Relaxed structures from a DFT study of an O vacancy in amorphous In-Zn oxide (In:Zn = 1:5)

They can include metastable forms and reference structures, such as a clean host or a free molecule. Learned potentials proposed many of the starting structures, and made any amorphous part.

A periodic cell (In12O77Zn60, charge +2), relaxed in HSE06:
149
Lattice="12.3083 0 0 0 12.3083 0 0 0 12.3083" pbc="T T T"
O 5.448 7.314 0.042
O 0.6 0.219 0.087
O 1.856 9.357 0.072
Zn 7.326 6.381 0.196
Zn 8.594 11.405 0.293
Zn 5.927 12.163 0.285
Zn 6.219 3.062 0.449
O 9.633 5.269 0.538
Zn 3.372 10.339 0.706
Zn 9.3 2.043 0.881
O 0.271 6.771 0.927
O 5.222 10.287 0.878
Zn 11.295 11.77 0.933
O 4.62 3.915 1.133
O 3.153 1.143 1.328
Zn 2.85 3.072 1.27
In 0.348 8.767 1.5
O 7.764 2.888 1.705
O 10.467 8.276 1.733
Zn 1.502 0.06 1.837
In 2.061 6.123 1.815
Zn 5.297 7.43 1.94
O 10.287 0.811 2.04
Zn 8.325 4.661 1.977
In 10.868 6.188 1.986
O 0.082 10.665 2.124
O 8.326 10.719 2.125
O 6.125 0.445 2.182
O 6.769 5.892 2.165
O 1.722 4.171 2.313
Zn 6.446 10.415 2.457
O 2.899 11.017 2.522
Zn 5.197 4.706 2.81
In 4.271 0.191 2.928
O 3.962 6.301 2.86
Zn 9.443 9.311 3.018
O 6.348 8.53 3.096
Zn 6.881 1.984 3.197
O 1.535 8.019 3.162
Zn 11.347 1.84 3.26
O 9.249 5.683 3.311
Zn 9.112 12.098 3.264
O 0.541 0.725 3.468
Zn 7.615 6.984 3.623
O 11.992 5.65 3.768
Zn 2.343 9.769 3.894
Zn 12.072 11.137 3.974
O 5.738 3.328 4.128
Zn 1.343 4.419 4.158
O 10.226 10.785 4.227
O 8.15 1.043 4.37
Zn 3.244 7.052 4.463
O 5.713 11.127 4.475
O 8.803 8.346 4.61
O 10.763 2.951 4.674
Zn 10.394 4.938 4.69
Zn 0.453 7.192 4.691
Zn 5.658 9.13 4.757
O 3.696 0.812 4.867
O 3.676 8.831 4.932
O 1.316 10.926 5.149
In 1.654 0.782 5.228
O 1.581 2.923 5.3
O 2.015 5.904 5.365
Zn 9.174 2.2 5.536
O 6.759 6.233 5.503
Zn 7.161 12.118 5.504
Zn 4.687 2.396 5.611
Zn 6.432 4.349 5.731
O 11.825 8.476 5.768
In 9.846 9.666 5.982
Zn 4.62 11.756 6.005
Zn 12.21 2.876 6.106
Zn 8.427 7.045 6.084
O 9.864 5.733 6.362
O 5.888 1.07 6.548
O 7.971 3.472 6.535
O 5.788 8.736 6.629
Zn 0.618 9.882 6.71
O 8.156 10.929 6.684
O 4.632 3.967 6.788
Zn 2.976 5.083 6.911
Zn 3.821 8.904 6.881
O 0.893 1.031 7.128
Zn 5.806 6.85 7.101
Zn 10.976 7.229 7.061
O 11.227 10.857 7.182
O 9.533 1.427 7.279
O 11.32 3.718 7.523
O 9.26 8.164 7.489
O 3.753 6.884 7.605
Zn 7.42 1.928 7.735
Zn 6.68 10.02 7.691
Zn 9.608 11.888 7.675
O 2.221 9.432 7.826
O 4.641 11.032 7.805
In 9.309 4.367 7.879
O 0.105 6.773 8.131
Zn 1.877 7.577 8.294
Zn 5.078 0.548 8.447
Zn 0.189 4.887 8.448
Zn 0.182 12.043 8.426
Zn 10.965 2.063 8.502
Zn 1.811 2.174 8.505
O 1.994 4.152 8.46
Zn 4.66 3.567 8.794
O 6.546 6.607 8.909
O 6.93 0.455 9.034
O 3.699 1.765 9.138
O 6.584 3.173 9.145
Zn 3.438 10.304 9.305
O 7.275 9.439 9.413
Zn 4.614 6.884 9.457
In 8.54 7.716 9.474
O 0.171 1.516 9.557
O 9.535 2.975 9.597
O 9.056 5.607 9.568
O 9.75 11.826 9.636
O 0.374 10.673 9.706
Zn 7.053 4.934 9.824
Zn 7.866 11.275 9.848
O 4.197 5.037 10.075
O 1.717 7.03 10.131
Zn 12.046 7.094 10.166
O 4.266 8.714 10.248
Zn 10.892 10.277 10.213
O 12.137 5.051 10.439
O 10.543 8.287 10.39
Zn 6.992 1.769 10.486
Zn 9.831 1.228 10.618
In 2.089 4.923 10.617
O 3.223 11.53 10.931
In 10.252 4.386 11.061
In 3.44 1.29 11.271
Zn 1.311 11.067 11.276
Zn 2.818 7.906 11.44
In 6.115 9.089 11.377
Zn 0.32 1.961 11.493
O 2.096 2.924 11.576
O 8.033 7.941 11.628
O 7.04 10.96 11.561
O 5.462 1.534 11.718
O 6.756 4.698 11.717
O 8.319 1.009 11.833
O 10.793 2.488 11.952
Zn 4.781 5.354 12.009
O 10.275 10.562 12.129
Zn 9.76 8.615 12.234
O 2.923 6.072 12.269

A periodic cell (In12O77Zn60, charge +2), relaxed in r2SCAN:
149
Lattice="12.3083 0 0 0 12.3083 0 0 0 12.3083" pbc="T T T"
O 5.877 6.783 0.025
O 1.562 9.634 0.025
O 0.474 0.275 0.141
O 2.846 5.005 0.12
Zn 8.146 11.245 0.324
O 9.453 5.54 0.406
Zn 7.792 6.549 0.378
Zn 9.333 1.935 0.604
O 0.382 6.837 0.655
Zn 6.034 2.194 0.895
O 3.415 8.028 0.938
O 3.055 1.515 1.139
Zn 11.213 11.838 1.071
O 5.093 3.892 1.165
Zn 3.117 9.953 1.298
Zn 3.108 3.45 1.426
O 4.806 10.933 1.369
In 0.256 8.817 1.474
O 7.82 2.756 1.58
O 10.412 8.127 1.63
In 2.274 6.321 1.662
Zn 5.133 7.573 1.703
Zn 1.399 0.61 1.804
In 11.098 5.995 1.768
Zn 8.586 4.423 1.949
O 10.248 0.923 2.057
O 8.251 10.792 2.211
O 5.966 0.982 2.445
O 7.398 5.933 2.375
O 11.741 10.471 2.361
O 1.895 4.436 2.51
Zn 6.361 10.642 2.525
O 2.421 11.302 2.599
In 4.122 0.248 2.706
O 10.349 4.16 2.689
Zn 5.574 4.881 2.798
O 4.218 6.285 2.922
O 6.184 8.653 2.918
Zn 9.865 9.637 2.873
Zn 11.154 2.312 3.098
O 1.528 8.255 3.102
Zn 7.759 7.587 3.208
Zn 9.048 12.282 3.234
O 0.422 1.085 3.436
Zn 7.032 2.272 3.413
O 12.037 5.958 3.674
Zn 12.013 11.545 3.977
Zn 2.135 10.007 4.051
O 5.907 3.63 4.268
Zn 1.339 4.621 4.267
Zn 3.274 7.14 4.325
O 8.969 8.454 4.371
O 10.175 11.105 4.378
O 8.173 1.137 4.478
Zn 10.726 4.754 4.521
O 5.676 11.13 4.458
Zn 0.492 7.447 4.605
Zn 5.494 9.156 4.666
O 3.607 0.971 4.78
O 3.533 8.965 4.905
O 10.867 2.829 5.038
In 1.56 1.157 5.249
O 1.983 6.167 5.349
O 1.194 11.29 5.268
Zn 7.104 12.164 5.439
Zn 4.724 2.479 5.501
O 1.445 3.25 5.583
O 11.925 8.746 5.718
Zn 9.249 2.114 5.751
Zn 8.638 7.185 5.756
Zn 4.484 11.868 5.883
Zn 6.371 4.505 5.985
O 10.173 5.881 5.954
In 9.918 9.827 5.963
O 5.829 1.1 6.503
O 7.954 3.425 6.536
O 5.724 8.561 6.5
Zn 12.095 2.94 6.576
O 7.371 6.053 6.606
O 8.056 10.888 6.578
O 4.53 4.016 6.738
Zn 2.827 5.123 6.837
Zn 3.744 8.636 6.839
Zn 0.693 10.105 6.788
Zn 11.231 7.316 6.862
O 0.808 1.317 7.325
O 9.483 8.213 7.323
In 9.159 4.839 7.443
Zn 6.48 10.108 7.438
O 9.201 1.302 7.546
O 11.211 10.845 7.456
O 4.639 11.008 7.649
Zn 7.258 1.925 7.715
O 3.49 6.843 7.683
Zn 6.381 7.267 7.742
O 2.213 9.404 7.821
O 10.932 3.71 7.943
Zn 9.304 11.771 7.865
O 0.01 6.877 8.287
Zn 5.06 0.49 8.417
O 1.78 4.304 8.389
Zn 1.77 7.572 8.421
Zn 12.253 0.052 8.475
Zn 12.239 4.999 8.539
Zn 1.921 2.347 8.559
Zn 4.628 3.548 8.671
O 3.744 1.759 8.998
Zn 10.005 2.282 9.031
O 7.15 9.045 8.999
O 6.863 0.284 9.095
O 6.444 3.107 9.125
Zn 3.37 10.323 9.181
O 9.094 5.78 9.333
Zn 4.273 6.609 9.418
In 9.012 7.923 9.384
Zn 11.294 9.966 9.405
O 6.292 6.474 9.49
O 9.412 10.768 9.507
Zn 7.303 4.758 9.633
O 0.614 10.942 9.594
Zn 7.485 10.924 9.821
O 11.216 1.035 9.868
O 4.125 4.78 10.122
O 4.223 8.647 10.132
O 8.735 3.235 10.21
O 1.897 6.958 10.331
O 10.881 8.353 10.435
Zn 7.154 1.71 10.505
O 12.096 5.086 10.546
In 1.981 4.731 10.568
O 1.673 2.526 10.659
Zn 12.272 7.048 10.74
O 3.378 11.582 10.791
Zn 10.002 12.159 10.79
In 6.208 8.373 10.857
In 10.182 4.449 11.076
In 3.39 1.415 11.156
Zn 1.352 11.252 11.299
Zn 12.264 1.895 11.402
O 8.272 8 11.438
Zn 2.769 8.282 11.423
O 6.676 10.424 11.527
O 5.446 1.253 11.606
O 8.413 0.67 11.694
Zn 5.148 11.559 11.854
Zn 4.784 5.142 11.973
Zn 9.903 8.844 12.148
O 10.077 10.777 12.22
O 10.89 2.883 12.262

A periodic cell (In12O77Zn60, charge +2), relaxed in r2SCAN:
149
Lattice="12.3083 0 0 0 12.3083 0 0 0 12.3083" pbc="T T T"
O 5.857 6.785 0.023
O 1.535 9.634 0.043
O 0.466 0.277 0.143
O 2.833 4.985 0.142
Zn 8.166 11.244 0.324
O 9.446 5.542 0.411
Zn 7.777 6.549 0.383
Zn 9.348 1.948 0.602
O 0.429 6.797 0.771
Zn 6.037 2.197 0.889
O 3.383 8.016 0.958
O 3.052 1.502 1.134
Zn 11.213 11.815 1.071
O 5.094 3.891 1.179
Zn 3.099 9.948 1.305
Zn 3.117 3.425 1.449
O 4.787 10.923 1.371
In 0.26 8.781 1.506
O 7.824 2.752 1.577
O 10.405 8.112 1.622
In 2.29 6.285 1.714
Zn 5.117 7.579 1.7
Zn 1.394 0.606 1.806
In 11.106 5.979 1.789
Zn 8.579 4.425 1.945
O 10.255 0.919 2.048
O 8.262 10.79 2.209
O 5.969 0.96 2.419
O 7.384 5.925 2.379
O 11.741 10.452 2.364
Zn 6.367 10.651 2.493
O 1.957 4.406 2.583
O 2.41 11.306 2.604
In 4.123 0.237 2.709
O 10.338 4.167 2.704
Zn 5.561 4.89 2.81
O 6.202 8.658 2.881
Zn 9.857 9.623 2.866
O 4.224 6.311 2.962
Zn 11.15 2.311 3.097
Zn 7.765 7.578 3.205
O 1.524 8.272 3.171
Zn 9.056 12.278 3.229
O 0.416 1.078 3.439
Zn 7.028 2.251 3.395
O 12.046 5.928 3.727
Zn 12.008 11.538 3.973
Zn 2.124 10.019 4.061
O 5.881 3.592 4.247
Zn 1.336 4.632 4.318
Zn 3.261 7.182 4.359
O 8.955 8.438 4.389
O 5.68 11.137 4.435
O 10.173 11.095 4.372
O 8.166 1.124 4.47
Zn 10.694 4.757 4.547
Zn 0.474 7.441 4.639
Zn 5.514 9.159 4.623
O 3.602 0.951 4.781
O 3.554 9.012 4.91
O 10.847 2.821 5.029
In 1.558 1.144 5.249
O 1.179 11.286 5.283
O 2.006 6.183 5.41
Zn 7.1 12.152 5.436
Zn 4.71 2.454 5.507
O 1.432 3.229 5.599
Zn 9.236 2.094 5.747
Zn 8.544 7.208 5.806
O 11.904 8.729 5.757
Zn 6.377 4.453 5.939
Zn 4.492 11.842 5.874
O 10.11 5.89 5.967
In 9.912 9.816 5.956
O 5.779 8.551 6.445
O 5.819 1.079 6.509
O 7.942 3.397 6.527
Zn 12.068 2.893 6.559
O 7.3 6.015 6.603
O 8.062 10.886 6.569
O 4.54 3.995 6.745
Zn 2.899 5.139 6.845
Zn 3.81 8.802 6.846
Zn 0.674 10.098 6.8
Zn 11.176 7.301 6.89
O 0.809 1.308 7.337
O 9.448 8.218 7.332
In 9.123 4.817 7.449
Zn 6.535 10.035 7.443
O 11.199 10.853 7.45
O 9.2 1.31 7.549
Zn 6.018 7.049 7.619
O 4.632 10.95 7.634
Zn 7.246 1.92 7.732
O 3.711 6.88 7.664
O 2.212 9.39 7.82
Zn 9.299 11.779 7.849
O 10.918 3.7 7.918
O 0.082 6.835 8.222
Zn 1.871 7.523 8.31
Zn 5.044 0.454 8.406
O 1.836 4.321 8.387
Zn 12.259 0.045 8.489
Zn 1.932 2.356 8.543
Zn 12.279 4.931 8.47
Zn 4.624 3.547 8.693
O 3.746 1.749 8.993
Zn 10.008 2.277 9.037
O 6.843 0.326 9.106
O 6.449 3.146 9.133
O 7.128 9.144 9.074
Zn 3.336 10.314 9.222
O 9.068 5.774 9.329
In 8.882 7.91 9.362
Zn 11.236 9.99 9.387
O 6.277 6.53 9.472
Zn 4.218 6.654 9.55
O 9.401 10.833 9.511
Zn 7.266 4.808 9.628
O 0.599 10.913 9.594
O 11.235 1.047 9.876
Zn 7.475 10.979 9.851
O 4.114 4.79 10.14
O 8.748 3.226 10.214
O 4.178 8.659 10.193
O 1.903 6.954 10.264
O 10.809 8.345 10.348
Zn 12.22 7.067 10.361
Zn 7.165 1.741 10.515
O 12.084 5.101 10.48
O 1.668 2.537 10.65
In 1.958 4.734 10.595
O 3.359 11.588 10.799
Zn 10.013 12.182 10.804
In 6.184 8.412 10.878
In 10.179 4.466 11.075
In 3.382 1.421 11.154
Zn 1.325 11.245 11.305
Zn 12.265 1.905 11.411
O 8.248 8 11.451
Zn 2.686 8.258 11.456
O 5.439 1.269 11.6
O 6.669 10.453 11.562
O 8.421 0.679 11.704
Zn 5.138 11.581 11.87
Zn 4.774 5.133 11.993
Zn 9.912 8.815 12.122
O 10.088 10.756 12.206
O 10.907 2.914 12.273

A periodic cell (In12O77Zn60, charge +2), relaxed in HSE06:
149
Lattice="12.3083 0 0 0 12.3083 0 0 0 12.3083" pbc="T T T"
O 5.861 6.793 0.014
O 0.463 0.258 0.144
O 2.826 4.971 0.119
O 1.543 9.627 0.051
Zn 8.154 11.24 0.323
O 9.465 5.548 0.409
Zn 7.787 6.557 0.38
Zn 9.327 1.931 0.627
O 0.427 6.802 0.795
Zn 6.02 2.197 0.904
O 3.375 8.006 0.965
O 3.05 1.493 1.132
Zn 11.205 11.807 1.072
O 5.085 3.894 1.169
Zn 3.103 9.945 1.31
Zn 3.112 3.42 1.431
O 4.788 10.928 1.379
In 0.279 8.783 1.514
O 7.813 2.768 1.588
O 10.425 8.121 1.609
In 2.29 6.262 1.676
Zn 5.112 7.566 1.698
Zn 1.394 0.591 1.802
In 11.104 6 1.8
Zn 8.586 4.437 1.944
O 10.247 0.906 2.061
O 8.244 10.784 2.208
O 5.942 0.979 2.442
O 7.389 5.941 2.363
O 11.747 10.447 2.359
Zn 6.353 10.637 2.523
O 1.948 4.406 2.554
O 2.426 11.306 2.613
In 4.111 0.246 2.697
O 10.343 4.183 2.694
Zn 5.558 4.882 2.804
O 4.21 6.292 2.936
O 6.167 8.652 2.91
Zn 9.867 9.621 2.865
Zn 11.147 2.31 3.09
Zn 7.738 7.597 3.2
O 1.523 8.294 3.177
Zn 9.051 12.262 3.238
O 0.418 1.075 3.436
Zn 7.025 2.255 3.405
O 12.043 5.938 3.713
Zn 12.006 11.54 3.966
Zn 2.129 10.025 4.075
O 5.892 3.611 4.258
Zn 1.358 4.626 4.297
Zn 3.239 7.183 4.311
O 8.963 8.437 4.365
O 10.176 11.081 4.373
O 8.166 1.123 4.472
Zn 10.718 4.752 4.536
O 5.685 11.13 4.46
Zn 0.481 7.437 4.633
Zn 5.495 9.164 4.66
O 3.596 0.959 4.777
O 3.544 8.992 4.918
O 10.837 2.822 5.021
In 1.56 1.142 5.236
O 1.176 11.297 5.28
O 2.008 6.17 5.378
Zn 7.101 12.16 5.444
Zn 4.712 2.469 5.502
O 1.423 3.212 5.571
Zn 9.224 2.108 5.748
Zn 8.629 7.197 5.776
O 11.909 8.729 5.758
Zn 4.489 11.86 5.875
Zn 6.371 4.48 5.96
O 10.161 5.89 5.967
In 9.915 9.823 5.957
O 5.821 1.093 6.508
Zn 12.07 2.881 6.546
O 7.949 3.425 6.541
O 5.745 8.557 6.487
O 7.344 6.04 6.561
O 8.058 10.881 6.569
O 4.543 4.001 6.753
Zn 2.884 5.144 6.849
Zn 3.765 8.696 6.843
Zn 0.673 10.11 6.798
Zn 11.193 7.324 6.908
O 0.816 1.304 7.327
O 9.461 8.235 7.329
In 9.15 4.834 7.424
Zn 6.503 10.072 7.443
O 11.185 10.863 7.439
O 9.19 1.32 7.55
O 4.635 10.988 7.645
Zn 7.248 1.933 7.73
O 3.583 6.865 7.684
Zn 6.25 7.161 7.677
O 2.206 9.401 7.827
Zn 9.283 11.786 7.843
O 10.923 3.706 7.898
O 0.049 6.836 8.265
Zn 5.054 0.474 8.405
O 1.813 4.308 8.391
Zn 1.826 7.55 8.375
Zn 12.234 0.062 8.486
Zn 1.936 2.349 8.543
Zn 12.264 4.932 8.497
Zn 4.642 3.546 8.7
O 3.75 1.756 9.004
Zn 10.003 2.304 9.024
O 7.135 9.096 9.044
O 6.849 0.297 9.1
O 6.463 3.123 9.153
Zn 3.37 10.311 9.197
O 9.068 5.799 9.275
In 8.92 7.91 9.365
Zn 11.223 10.002 9.384
O 6.29 6.5 9.474
Zn 4.258 6.635 9.48
O 9.392 10.842 9.507
Zn 7.324 4.779 9.634
O 0.569 10.933 9.595
O 11.213 1.064 9.872
Zn 7.476 10.948 9.852
O 4.114 4.795 10.133
O 8.77 3.277 10.22
O 4.197 8.642 10.183
O 1.874 6.95 10.305
Zn 12.204 7.048 10.4
O 10.809 8.354 10.352
Zn 7.132 1.704 10.513
O 12.079 5.078 10.506
In 1.969 4.733 10.573
O 1.682 2.529 10.661
O 3.357 11.586 10.794
Zn 9.988 12.196 10.797
In 6.194 8.391 10.865
In 3.379 1.404 11.146
In 10.212 4.428 11.13
Zn 1.322 11.225 11.297
Zn 12.273 1.881 11.409
O 8.251 7.998 11.437
Zn 2.71 8.25 11.455
O 6.659 10.431 11.548
O 5.421 1.259 11.614
O 8.401 0.685 11.707
Zn 5.131 11.566 11.872
Zn 4.767 5.14 11.986
Zn 9.912 8.826 12.118
O 10.071 10.769 12.2
O 10.908 2.869 12.296

A periodic cell (In12O77Zn60, charge +2), relaxed in r2SCAN:
149
Lattice="12.3083 0 0 0 12.3083 0 0 0 12.3083" pbc="T T T"
O 5.428 7.391 0.044
O 0.568 0.208 0.066
O 1.898 9.358 0.083
Zn 7.365 6.369 0.202
Zn 8.536 11.358 0.281
Zn 5.97 12.284 0.334
Zn 6.209 3.05 0.494
O 9.598 5.328 0.518
Zn 9.279 2.027 0.877
O 0.277 6.773 0.893
Zn 3.334 10.258 0.881
Zn 11.253 11.77 0.901
O 4.608 3.93 1.145
O 3.14 1.117 1.246
Zn 2.854 3.045 1.276
O 5.071 10.73 1.257
In 0.338 8.772 1.501
O 7.796 2.929 1.692
O 10.449 8.27 1.727
Zn 1.472 0.102 1.818
In 2.066 6.125 1.821
Zn 5.294 7.414 1.938
O 10.281 0.813 2.031
Zn 8.342 4.68 1.997
In 10.879 6.184 1.982
O 6.773 5.91 2.15
O 8.33 10.731 2.131
O 12.307 10.662 2.11
O 6.143 0.728 2.169
O 1.716 4.157 2.301
Zn 6.497 10.375 2.523
O 2.736 11.058 2.618
In 4.335 0.077 2.823
Zn 5.186 4.721 2.821
O 3.964 6.312 2.88
Zn 9.474 9.327 3.017
O 6.343 8.505 3.102
O 1.527 8.018 3.166
Zn 11.32 1.845 3.263
Zn 6.905 2.105 3.259
O 9.257 5.694 3.331
Zn 9.095 12.13 3.263
O 0.526 0.742 3.459
Zn 7.634 6.993 3.614
O 12.008 5.645 3.765
Zn 2.294 9.759 3.959
Zn 12.067 11.16 3.964
Zn 1.343 4.402 4.149
O 5.739 3.406 4.158
O 10.215 10.813 4.224
O 8.177 1.091 4.376
O 5.774 11.119 4.441
Zn 3.254 7.054 4.499
O 8.8 8.362 4.599
O 10.805 2.96 4.696
Zn 10.415 4.931 4.701
Zn 0.454 7.192 4.702
O 3.739 0.796 4.804
Zn 5.674 9.116 4.771
O 3.684 8.843 4.936
In 1.696 0.778 5.198
O 1.271 10.933 5.187
O 1.641 2.936 5.317
O 2.002 5.902 5.36
O 6.756 6.256 5.498
Zn 7.181 12.153 5.487
Zn 9.212 2.217 5.553
Zn 4.667 2.4 5.575
Zn 6.412 4.377 5.772
O 11.831 8.492 5.763
In 9.842 9.688 5.98
Zn 4.644 11.772 5.959
Zn 12.267 2.858 6.136
Zn 8.429 7.047 6.071
O 9.867 5.735 6.36
O 5.895 1.088 6.531
O 7.965 3.474 6.515
O 5.802 8.749 6.641
Zn 0.598 9.893 6.747
O 8.15 10.956 6.68
O 4.62 3.962 6.783
Zn 2.957 5.063 6.893
Zn 3.836 8.936 6.889
Zn 10.993 7.224 7.039
O 0.896 1.038 7.11
Zn 5.824 6.867 7.108
O 11.209 10.857 7.225
O 9.51 1.429 7.301
O 11.314 3.694 7.525
O 9.277 8.165 7.466
O 3.747 6.879 7.566
Zn 7.407 1.923 7.711
Zn 6.661 10.089 7.677
Zn 9.586 11.888 7.71
O 2.218 9.436 7.822
O 4.662 11.033 7.757
In 9.294 4.355 7.879
O 0.113 6.773 8.123
Zn 1.887 7.565 8.27
Zn 5.051 0.558 8.431
O 1.982 4.157 8.447
Zn 0.172 4.883 8.439
Zn 0.202 12.051 8.419
Zn 10.951 2.042 8.52
Zn 1.813 2.18 8.493
Zn 4.66 3.569 8.778
O 6.536 6.646 8.931
O 6.899 0.465 9.043
O 3.696 1.79 9.11
O 6.597 3.207 9.113
Zn 3.401 10.329 9.264
Zn 4.564 6.853 9.418
In 8.592 7.715 9.44
O 7.319 9.467 9.377
O 0.177 1.523 9.552
O 9.509 2.962 9.611
O 9.053 5.608 9.566
O 0.368 10.681 9.71
O 9.704 11.822 9.666
Zn 7.04 4.962 9.823
Zn 7.81 11.311 9.914
O 4.194 5.028 10.064
O 1.733 7.045 10.126
Zn 12.068 7.107 10.17
O 4.256 8.706 10.17
Zn 10.884 10.293 10.209
O 12.132 5.064 10.433
O 10.566 8.293 10.382
Zn 6.997 1.827 10.467
Zn 9.819 1.219 10.63
In 2.078 4.919 10.622
O 3.206 11.549 10.809
In 10.24 4.392 11.063
In 6.153 8.996 11.187
In 3.435 1.286 11.26
Zn 1.346 11.075 11.268
Zn 2.861 7.912 11.432
Zn 0.315 1.962 11.49
O 2.074 2.936 11.572
O 8.052 7.909 11.585
O 6.906 10.898 11.617
O 5.467 1.592 11.677
O 6.724 4.717 11.716
O 8.278 0.962 11.834
O 10.776 2.475 11.951
Zn 4.787 5.353 12.003
O 10.226 10.545 12.115
Zn 9.768 8.59 12.225
O 2.95 6.086 12.27

A periodic cell (In12O77Zn60, charge +2), relaxed in HSE06:
149
Lattice="12.3083 0 0 0 12.3083 0 0 0 12.3083" pbc="T T T"
O 5.417 7.421 0.044
O 0.563 0.199 0.075
O 1.914 9.354 0.099
Zn 7.29 6.401 0.188
Zn 8.523 11.336 0.29
Zn 5.968 12.289 0.345
Zn 6.204 3.033 0.525
O 9.669 5.3 0.517
Zn 9.272 2.011 0.872
O 0.297 6.784 0.926
Zn 3.334 10.291 0.888
Zn 11.254 11.752 0.909
O 3.129 1.118 1.238
O 4.605 3.925 1.154
Zn 2.849 3.045 1.263
O 5.067 10.763 1.293
In 0.362 8.77 1.518
O 7.812 2.943 1.698
O 10.464 8.267 1.723
Zn 1.465 0.113 1.826
In 2.075 6.106 1.802
Zn 8.353 4.71 1.939
Zn 5.293 7.42 1.944
O 10.281 0.81 2.031
In 10.891 6.191 1.985
O 6.771 5.917 2.14
O 12.306 10.646 2.118
O 8.325 10.728 2.144
O 6.108 0.784 2.167
O 1.722 4.158 2.301
Zn 6.493 10.37 2.542
O 2.736 11.079 2.625
In 4.325 0.1 2.813
Zn 5.189 4.725 2.819
O 3.954 6.315 2.86
Zn 9.49 9.327 3.02
O 6.341 8.499 3.115
O 1.538 8.029 3.18
Zn 11.321 1.847 3.257
Zn 6.929 2.116 3.265
O 9.258 5.701 3.309
Zn 9.108 12.123 3.267
O 0.521 0.745 3.47
Zn 7.634 6.986 3.618
O 12 5.647 3.759
Zn 2.301 9.781 3.968
Zn 12.069 11.166 3.966
Zn 1.346 4.409 4.149
O 5.752 3.417 4.163
O 10.22 10.807 4.235
O 8.184 1.083 4.38
O 5.783 11.122 4.448
Zn 3.231 7.074 4.463
O 8.813 8.363 4.603
O 10.79 2.957 4.69
Zn 10.403 4.932 4.684
Zn 0.452 7.19 4.692
O 3.73 0.801 4.798
Zn 5.667 9.124 4.779
O 3.683 8.849 4.938
In 1.696 0.785 5.197
O 1.273 10.947 5.191
O 1.618 2.93 5.303
O 2.01 5.906 5.351
O 6.774 6.255 5.518
Zn 7.186 12.152 5.493
Zn 9.208 2.212 5.562
Zn 4.68 2.401 5.564
Zn 6.426 4.377 5.777
O 11.827 8.485 5.761
Zn 4.643 11.779 5.947
In 9.845 9.685 5.983
Zn 12.246 2.838 6.125
Zn 8.454 7.047 6.065
O 9.883 5.733 6.357
O 5.896 1.088 6.53
O 7.981 3.484 6.534
O 5.797 8.748 6.647
Zn 0.595 9.89 6.734
O 8.157 10.947 6.678
O 4.625 3.96 6.781
Zn 2.97 5.069 6.885
Zn 3.83 8.917 6.887
Zn 10.995 7.229 7.044
O 0.893 1.04 7.1
Zn 5.834 6.874 7.118
O 11.205 10.853 7.221
O 9.514 1.424 7.305
O 11.32 3.703 7.52
O 9.28 8.165 7.475
O 3.749 6.878 7.572
Zn 7.413 1.932 7.725
Zn 6.671 10.075 7.676
O 4.653 11.037 7.748
Zn 9.581 11.883 7.712
O 2.214 9.432 7.82
In 9.315 4.365 7.874
O 0.112 6.774 8.13
Zn 1.885 7.571 8.283
Zn 5.054 0.552 8.418
O 1.987 4.157 8.444
Zn 0.184 4.885 8.435
Zn 0.186 12.053 8.422
Zn 10.952 2.061 8.517
Zn 1.813 2.177 8.488
Zn 4.657 3.561 8.774
O 6.539 6.643 8.942
O 6.896 0.461 9.043
O 3.695 1.78 9.112
O 6.593 3.206 9.118
Zn 3.409 10.331 9.259
Zn 4.567 6.844 9.416
In 8.598 7.709 9.442
O 7.329 9.464 9.379
O 0.172 1.514 9.541
O 9.52 2.973 9.608
O 9.059 5.603 9.556
O 0.359 10.683 9.717
O 9.696 11.822 9.667
Zn 7.054 4.954 9.833
Zn 7.803 11.315 9.93
O 4.188 5.021 10.064
O 1.737 7.033 10.13
Zn 12.066 7.096 10.161
O 4.262 8.705 10.168
Zn 10.877 10.291 10.213
O 12.139 5.053 10.431
O 10.562 8.285 10.382
Zn 6.96 1.815 10.465
Zn 9.789 1.223 10.629
In 2.081 4.913 10.61
O 3.197 11.559 10.807
In 10.261 4.379 11.059
In 6.158 8.992 11.16
In 3.431 1.285 11.255
Zn 1.343 11.073 11.268
Zn 2.858 7.908 11.431
Zn 0.308 1.943 11.48
O 2.075 2.928 11.556
O 8.047 7.905 11.575
O 6.89 10.883 11.627
O 5.45 1.592 11.683
O 6.719 4.716 11.726
O 8.258 0.95 11.838
O 10.768 2.464 11.941
Zn 4.774 5.321 11.999
O 10.214 10.542 12.117
Zn 9.772 8.58 12.222
O 2.945 6.07 12.259
